Relaxed structures from a DFT study of gaseous Mn(CO); name: carbonylmanganese

They can include metastable forms and fragments. An ion may have rearranged or come apart. Learned potentials proposed many of the starting structures.

The neutral form of Mn(CO) (1 C, 1 Mn and 1 O atoms, sextet), relaxed in ωB97X-D3(BJ):
3
pbc="F F F"
Mn 1.765 -2.26 0.242
C -1.252 1.209 0.296
O -0.513 1.05 -0.539

The cation of Mn(CO) (1 C, 1 Mn and 1 O atoms, charge +1, septet), relaxed in ωB97X-D3(BJ):
3
pbc="F F F"
Mn 1.772 0.442 0.964
C -0.408 -0.102 -0.221
O -1.364 -0.34 -0.743

The anion of Mn(CO) (1 C, 1 Mn and 1 O atoms, charge -1, quintet), relaxed in ωB97X-D3(BJ):
3
pbc="F F F"
Mn -1.174 0.26 1.29
C 0.195 -0.043 -0.217
O 0.98 -0.217 -1.073
